Relaxed structures: Fm-3m Mg2Ge(110) on Pnma GeS(001)

4 cells of Mg2Ge(110) on 3 of GeS(001), with [1-11] along [010]; the film is strained by +1.6% and −1.6% in the plane and +0.1% along its normal. The learned potential PET-MAD placed the film on the substrate, for up to three pairs of terminations. DFT then relaxed up to 6 Å on each side of the interface, with the rest of the substrate held and the rest of the film rigid, and the same atoms of each slab alone.

The interface (100 Ge, 80 Mg and 60 S atoms), relaxed in r2SCAN+rVV10:
240
Lattice="-10.8062 0 0 -3.6021 -10.5188 0 0 0 57.6" pbc="T T F"
Ge -11.7 -10.05 6.569
Ge -8.098 -10.05 6.569
Ge -4.496 -10.05 6.569
S -13.501 -9.042 7.839
S -9.899 -9.042 7.839
S -6.296 -9.042 7.839
S -8.102 -1.595 7.852
S -4.5 -1.595 7.852
S -0.897 -1.595 7.852
Ge -9.907 -6.6 8.327
Ge -6.305 -6.6 8.327
Ge -2.703 -6.6 8.327
Ge -9.903 -1.268 9.448
Ge -6.301 -1.268 9.448
Ge -2.699 -1.268 9.448
S -11.708 -6.887 9.905
S -8.106 -6.887 9.905
S -4.504 -6.887 9.905
S -9.904 -3.631 10.03
S -6.302 -3.631 10.03
S -2.7 -3.631 10.03
Ge -11.7 -9.257 10.635
Ge -8.098 -9.257 10.635
Ge -4.496 -9.257 10.635
Ge -11.703 -3.939 11.623
Ge -8.101 -3.939 11.623
Ge -4.499 -3.939 11.623
S -13.5 -8.911 12.222
S -9.898 -8.911 12.222
S -6.296 -8.911 12.222
S -8.105 -1.595 12.33
S -4.503 -1.595 12.33
S -0.9 -1.595 12.33
Ge -9.906 -6.559 12.879
Ge -6.304 -6.559 12.879
Ge -2.702 -6.559 12.879
Ge -9.906 -1.299 13.925
Ge -6.304 -1.299 13.925
Ge -2.702 -1.299 13.925
S -11.707 -6.854 14.474
S -8.105 -6.854 14.474
S -4.503 -6.854 14.474
S -9.906 -3.664 14.535
S -6.304 -3.664 14.535
S -2.702 -3.664 14.535
Ge -11.707 -9.219 15.084
Ge -8.105 -9.219 15.084
Ge -4.503 -9.219 15.084
Ge -11.707 -3.96 16.13
Ge -8.105 -3.96 16.13
Ge -4.503 -3.96 16.13
S -13.508 -8.924 16.679
S -9.906 -8.924 16.679
S -6.304 -8.924 16.679
S -8.105 -1.595 16.739
S -4.503 -1.595 16.739
S -0.9 -1.595 16.739
Ge -9.906 -6.559 17.288
Ge -6.304 -6.559 17.288
Ge -2.702 -6.559 17.288
Ge -9.906 -1.299 18.335
Ge -6.304 -1.299 18.335
Ge -2.702 -1.299 18.335
S -11.707 -6.854 18.883
S -8.105 -6.854 18.883
S -4.503 -6.854 18.883
S -9.906 -3.664 18.944
S -6.304 -3.664 18.944
S -2.702 -3.664 18.944
Ge -11.707 -9.219 19.493
Ge -8.105 -9.219 19.493
Ge -4.503 -9.219 19.493
Ge -11.707 -3.96 20.539
Ge -8.105 -3.96 20.539
Ge -4.503 -3.96 20.539
S -13.508 -8.924 21.088
S -9.906 -8.924 21.088
S -6.304 -8.924 21.088
S -8.105 -1.595 21.149
S -4.503 -1.595 21.149
S -0.9 -1.595 21.149
Ge -9.906 -6.559 21.697
Ge -6.304 -6.559 21.697
Ge -2.702 -6.559 21.697
Ge -9.906 -1.299 22.744
Ge -6.304 -1.299 22.744
Ge -2.702 -1.299 22.744
S -11.693 -6.872 23.283
S -8.104 -6.867 23.287
S -2.698 -3.655 23.332
S -9.891 -3.63 23.336
S -4.489 -6.9 23.367
S -6.323 -3.655 23.363
Ge -8.105 -9.242 23.947
Ge -4.526 -9.328 24.031
Ge -11.758 -9.245 23.967
Ge -11.682 -3.964 24.942
Ge -4.511 -3.881 24.904
Ge -8.12 -3.903 25.011
S -4.464 -1.565 25.463
S -9.925 -9.06 25.561
S -6.365 -8.987 25.588
S -13.544 -8.862 25.568
Ge -3.162 -6.453 25.595
S -0.895 -1.59 25.572
S -8.159 -1.515 25.575
Ge -6.883 -6.783 26.501
Ge -6.273 -0.967 26.994
Ge -2.74 -1.359 27.178
Ge -9.942 -1.392 27.264
S -4.636 -6.818 27.432
Ge -10.452 -7.541 27.515
S -2.69 -3.805 27.521
S -9.95 -3.768 27.616
S -6.353 -3.687 27.583
S -8.14 -7.819 28.371
S -11.473 -9.287 28.636
Ge -4.575 -4.733 28.588
Ge -8.102 -4.148 29.208
Ge -11.77 -3.421 29.161
Mg -9.038 -6.357 30.29
Mg -6.764 -0.039 30.438
Mg -6.905 -8.555 30.472
Mg -12.562 -8.236 30.536
Ge -11.613 -5.515 30.627
Ge -4.164 -0.501 30.698
Mg -1.47 -0.491 30.671
Ge -4.356 -8.303 30.757
Ge -7.863 -2.421 30.825
Mg -3.534 -5.771 30.937
Mg -5.224 -2.848 30.884
Mg -10.215 -3.359 31.511
Ge -8.013 -6.895 32.793
Mg -8.775 -9.571 32.897
Ge -11.509 -9.383 32.901
Mg -7.151 -4.251 32.858
Mg -3.47 -9.453 32.976
Mg -5.336 -7.004 32.956
Mg -10.678 -6.841 33.021
Ge -4.415 -4.305 33.018
Mg -3.425 -1.62 33.012
Ge -0.713 -1.631 33.044
Mg -1.751 -4.242 33.066
Mg -8.795 -1.37 33.097
Mg -12.456 -8.172 35.217
Mg -7.105 -8.205 35.211
Mg -3.511 -5.601 35.248
Mg -8.849 -5.55 35.193
Ge -7.948 -2.909 35.217
Mg -5.266 -2.931 35.23
Ge -4.342 -0.3 35.25
Mg -7.016 -0.23 35.236
Ge -4.382 -8.2 35.269
Ge -11.574 -5.549 35.253
Mg -10.649 -2.938 35.255
Mg -1.634 -0.292 35.264
Ge -11.565 -9.498 37.484
Mg -8.856 -9.495 37.483
Mg -3.468 -9.499 37.484
Mg -10.672 -6.869 37.484
Ge -7.963 -6.868 37.484
Mg -5.254 -6.865 37.483
Mg -7.07 -4.239 37.484
Ge -4.361 -4.238 37.484
Mg -1.652 -4.236 37.483
Mg -8.856 -1.606 37.483
Mg -3.468 -1.61 37.484
Ge -0.759 -1.608 37.484
Mg -12.458 -8.18 39.729
Mg -7.07 -8.184 39.73
Ge -4.361 -8.183 39.73
Ge -11.565 -5.553 39.73
Mg -8.856 -5.55 39.729
Mg -3.468 -5.554 39.73
Mg -10.672 -2.925 39.73
Ge -7.963 -2.923 39.73
Mg -5.254 -2.921 39.729
Mg -7.07 -0.295 39.73
Ge -4.361 -0.293 39.73
Mg -1.652 -0.291 39.729
Ge -11.565 -9.498 41.975
Mg -8.856 -9.495 41.975
Mg -3.468 -9.499 41.976
Mg -10.672 -6.869 41.976
Ge -7.963 -6.868 41.975
Mg -5.254 -6.865 41.975
Mg -7.07 -4.239 41.976
Ge -4.361 -4.238 41.975
Mg -1.652 -4.236 41.975
Mg -8.856 -1.606 41.975
Mg -3.468 -1.61 41.976
Ge -0.759 -1.608 41.975
Mg -12.458 -8.18 44.221
Mg -7.07 -8.184 44.222
Ge -4.361 -8.183 44.221
Ge -11.565 -5.553 44.221
Mg -8.856 -5.55 44.221
Mg -3.468 -5.554 44.222
Mg -10.672 -2.925 44.222
Ge -7.963 -2.923 44.221
Mg -5.254 -2.921 44.221
Mg -7.07 -0.295 44.222
Ge -4.361 -0.293 44.221
Mg -1.652 -0.291 44.221
Ge -11.565 -9.498 46.467
Mg -8.856 -9.495 46.466
Mg -3.468 -9.499 46.467
Mg -10.672 -6.869 46.467
Ge -7.963 -6.868 46.467
Mg -5.254 -6.865 46.466
Mg -7.07 -4.239 46.467
Ge -4.361 -4.238 46.467
Mg -1.652 -4.236 46.466
Mg -8.856 -1.606 46.466
Mg -3.468 -1.61 46.467
Ge -0.759 -1.608 46.467
Mg -12.447 -8.203 48.733
Mg -7.082 -8.159 48.733
Mg -8.845 -5.573 48.733
Mg -3.48 -5.53 48.733
Mg -10.684 -2.9 48.733
Mg -5.243 -2.943 48.733
Mg -7.082 -0.27 48.733
Mg -1.641 -0.314 48.733
Ge -4.361 -8.182 48.767
Ge -11.565 -5.553 48.767
Ge -7.963 -2.923 48.767
Ge -4.361 -0.293 48.767
Mg -3.409 -9.618 50.887
Mg -8.917 -9.376 50.888
Mg -10.613 -6.989 50.887
Mg -5.315 -6.746 50.888
Mg -7.011 -4.359 50.887
Mg -1.713 -4.117 50.888
Mg -3.409 -1.729 50.887
Mg -8.917 -1.487 50.888
Ge -11.568 -9.499 50.978
Ge -7.966 -6.869 50.978
Ge -4.364 -4.239 50.978
Ge -0.762 -1.609 50.978

The strained slab of Fm-3m Mg2Ge(110) alone (40 Ge and 80 Mg atoms), relaxed in r2SCAN+rVV10:
120
Lattice="-10.8062 0 0 -3.6021 -10.5188 0 0 0 33.6" pbc="T T F"
Ge -4.406 -8.186 6.649
Ge -11.61 -5.556 6.649
Ge -8.008 -2.926 6.649
Ge -4.406 -0.297 6.649
Mg -7.054 -8.306 6.77
Mg -12.564 -8.066 6.77
Mg -3.453 -5.677 6.77
Mg -8.962 -5.436 6.77
Mg -10.657 -3.047 6.77
Mg -5.36 -2.806 6.77
Mg -7.054 -0.417 6.77
Mg -1.758 -0.176 6.77
Ge -11.61 -9.501 8.886
Mg -8.888 -9.525 8.924
Mg -3.526 -9.476 8.924
Ge -8.008 -6.871 8.886
Mg -5.286 -6.895 8.924
Mg -10.73 -6.846 8.924
Mg -1.683 -4.266 8.924
Mg -7.128 -4.217 8.924
Ge -4.406 -4.241 8.886
Mg -8.888 -1.636 8.924
Mg -3.526 -1.587 8.924
Ge -0.804 -1.612 8.886
Mg -12.506 -8.174 11.175
Mg -7.111 -8.198 11.175
Ge -4.405 -8.186 11.204
Ge -11.61 -5.556 11.204
Mg -3.509 -5.568 11.175
Mg -8.904 -5.544 11.175
Mg -10.713 -2.938 11.175
Ge -8.008 -2.926 11.204
Mg -5.302 -2.915 11.175
Mg -7.111 -0.309 11.175
Ge -4.405 -0.297 11.204
Mg -1.699 -0.285 11.175
Ge -11.61 -9.501 13.423
Mg -8.901 -9.498 13.422
Mg -3.513 -9.502 13.423
Mg -10.717 -6.872 13.423
Ge -8.007 -6.871 13.423
Mg -5.298 -6.869 13.422
Mg -7.115 -4.243 13.423
Ge -4.405 -4.241 13.423
Mg -1.696 -4.239 13.422
Mg -8.901 -1.609 13.422
Mg -3.513 -1.613 13.423
Ge -0.803 -1.612 13.423
Mg -12.503 -8.183 15.668
Mg -7.115 -8.187 15.669
Ge -4.405 -8.186 15.668
Ge -11.609 -5.556 15.668
Mg -8.901 -5.554 15.668
Mg -3.513 -5.558 15.669
Mg -10.717 -2.928 15.669
Ge -8.007 -2.926 15.668
Mg -5.298 -2.924 15.668
Mg -7.115 -0.298 15.669
Ge -4.405 -0.297 15.668
Mg -1.696 -0.294 15.668
Ge -11.61 -9.501 17.914
Mg -8.901 -9.498 17.913
Mg -3.513 -9.502 17.914
Mg -10.717 -6.872 17.914
Ge -8.007 -6.871 17.914
Mg -5.298 -6.869 17.913
Mg -7.115 -4.243 17.914
Ge -4.405 -4.241 17.914
Mg -1.696 -4.239 17.913
Mg -8.901 -1.609 17.913
Mg -3.513 -1.613 17.914
Ge -0.803 -1.612 17.914
Mg -12.503 -8.183 20.159
Mg -7.115 -8.187 20.16
Ge -4.405 -8.186 20.16
Ge -11.609 -5.556 20.16
Mg -8.901 -5.554 20.159
Mg -3.513 -5.558 20.16
Mg -10.717 -2.928 20.16
Ge -8.007 -2.926 20.16
Mg -5.298 -2.924 20.159
Mg -7.115 -0.298 20.16
Ge -4.405 -0.297 20.16
Mg -1.696 -0.294 20.159
Ge -11.61 -9.501 22.405
Mg -8.901 -9.498 22.405
Mg -3.513 -9.502 22.406
Mg -10.717 -6.872 22.406
Ge -8.007 -6.871 22.405
Mg -5.298 -6.869 22.405
Mg -7.115 -4.243 22.406
Ge -4.405 -4.241 22.405
Mg -1.696 -4.239 22.405
Mg -8.901 -1.609 22.405
Mg -3.513 -1.613 22.406
Ge -0.803 -1.612 22.405
Mg -12.491 -8.206 24.672
Mg -7.126 -8.163 24.671
Ge -4.405 -8.186 24.705
Ge -11.61 -5.556 24.705
Mg -8.889 -5.577 24.672
Mg -3.524 -5.533 24.671
Mg -10.728 -2.903 24.671
Ge -8.008 -2.926 24.705
Mg -5.287 -2.947 24.672
Mg -7.126 -0.274 24.671
Ge -4.405 -0.297 24.705
Mg -1.685 -0.317 24.672
Mg -3.453 -9.622 26.825
Mg -8.962 -9.379 26.826
Mg -10.657 -6.992 26.825
Mg -5.359 -6.75 26.826
Mg -7.055 -4.362 26.825
Mg -1.758 -4.12 26.826
Mg -3.453 -1.732 26.825
Mg -8.962 -1.49 26.826
Ge -11.612 -9.502 26.917
Ge -8.01 -6.872 26.917
Ge -4.408 -4.242 26.917
Ge -0.806 -1.613 26.917
